Relaxed surfaces of Bi3Lu5S12 (P21/m)

Miller indices refer to the conventional cell with roughly a = 6.8 Å, b = 11.8 Å, c = 12.6 Å, beta = 100.4°. A slab's termination, or an adsorbate's site, needn't be the most stable one. Unless it was free, the lattice is the bulk crystal's, which may come from another functional.

A (001) slab (6 Bi, 10 Lu and 24 S atoms), relaxed in r2SCAN+rVV10:
40
Lattice="6.7814 0 0 0 11.8285 0 0 0 24.7286" pbc="T T F"
S 2.778 6.848 7.619
S 6.247 8.871 7.616
S 2.778 10.895 7.619
S 6.199 0.987 7.716
S 2.811 2.957 7.749
S 6.199 4.927 7.716
Bi 3.906 8.871 8.817
Lu 0.538 2.957 8.938
Lu 0.531 6.899 8.95
Lu 0.531 10.844 8.95
Lu 3.951 1.001 8.951
Lu 3.951 4.913 8.951
S 1.652 0.913 10.644
S 1.652 5.002 10.644
S 5.149 2.957 10.668
S 5.068 6.718 10.709
S 1.49 8.871 10.687
S 5.068 11.025 10.709
Bi 2.797 6.926 12.339
Bi 2.797 10.817 12.339
Bi 6.215 1.012 12.39
Bi 6.215 4.902 12.39
S 3.944 0.803 14.019
S 0.741 2.957 14.041
S 3.944 5.111 14.019
S 0.579 6.827 14.085
S 3.863 8.871 14.061
S 0.579 10.916 14.085
Lu 1.699 0.984 15.779
Lu 1.699 4.93 15.779
Lu 5.06 6.915 15.778
Lu 1.693 8.871 15.791
Lu 5.06 10.828 15.778
Bi 5.106 2.957 15.911
S 2.813 6.901 17.013
S 6.201 8.871 16.98
S 2.813 10.842 17.013
S 6.234 0.934 17.109
S 2.765 2.957 17.112
S 6.234 4.981 17.109

A (001) slab (12 Bi, 20 Lu and 48 S atoms), relaxed in r2SCAN+rVV10 with the first 44 atoms held:
80
Lattice="6.7814 0 0 0 11.8285 0 0 0 37.1644" pbc="T T F"
Bi 2.798 6.927 12.337
Bi 2.798 10.816 12.337
Bi 6.214 1.012 12.391
Bi 6.214 4.902 12.391
S 3.943 0.805 14.018
S 0.739 2.957 14.041
S 3.943 5.11 14.018
S 0.578 6.829 14.083
S 3.865 8.871 14.059
S 0.578 10.914 14.083
Lu 1.698 0.984 15.774
Lu 1.698 4.93 15.774
Lu 5.061 6.916 15.773
Lu 1.693 8.871 15.786
Lu 5.061 10.827 15.773
Bi 5.103 2.957 15.916
S 2.813 6.902 17.009
S 6.202 8.871 16.979
S 2.813 10.841 17.009
S 6.235 0.93 17.106
S 2.76 2.957 17.109
S 6.235 4.984 17.106
S 0.501 6.844 20.058
S 3.977 8.871 20.056
S 0.501 10.899 20.058
S 3.923 0.987 20.156
S 0.534 2.957 20.186
S 3.923 4.927 20.156
Bi 1.633 8.871 21.249
Lu 1.675 1.001 21.391
Lu 5.043 2.957 21.379
Lu 1.675 4.913 21.391
Lu 5.038 6.898 21.39
Lu 5.038 10.845 21.39
S 6.158 0.914 23.081
S 2.872 2.957 23.105
S 6.158 5 23.081
S 2.793 6.719 23.146
S 5.997 8.871 23.124
S 2.793 11.024 23.146
Bi 3.938 1.012 24.827
Bi 3.938 4.902 24.827
Bi 0.522 6.927 24.773
Bi 0.522 10.816 24.773
S 2.778 6.848 7.619
S 6.247 8.871 7.616
S 2.778 10.895 7.619
S 6.199 0.987 7.716
S 2.811 2.957 7.749
S 6.199 4.927 7.716
Bi 3.906 8.871 8.817
Lu 0.538 2.957 8.938
Lu 0.531 6.899 8.95
Lu 0.531 10.844 8.95
Lu 3.951 1.001 8.951
Lu 3.951 4.913 8.951
S 1.652 0.913 10.644
S 1.652 5.002 10.644
S 5.149 2.957 10.668
S 5.068 6.718 10.709
S 1.49 8.871 10.687
S 5.068 11.025 10.709
S 1.668 0.803 26.455
S 5.247 2.957 26.477
S 1.668 5.111 26.455
S 5.084 6.827 26.52
S 1.587 8.871 26.497
S 5.084 10.916 26.52
Lu 6.205 0.984 28.214
Lu 6.205 4.93 28.214
Lu 2.785 6.915 28.214
Lu 6.199 8.871 28.227
Lu 2.785 10.828 28.214
Bi 2.83 2.957 28.347
S 0.537 6.901 29.448
S 3.925 8.871 29.416
S 0.537 10.842 29.448
S 3.958 0.934 29.545
S 0.49 2.957 29.548
S 3.958 4.981 29.545
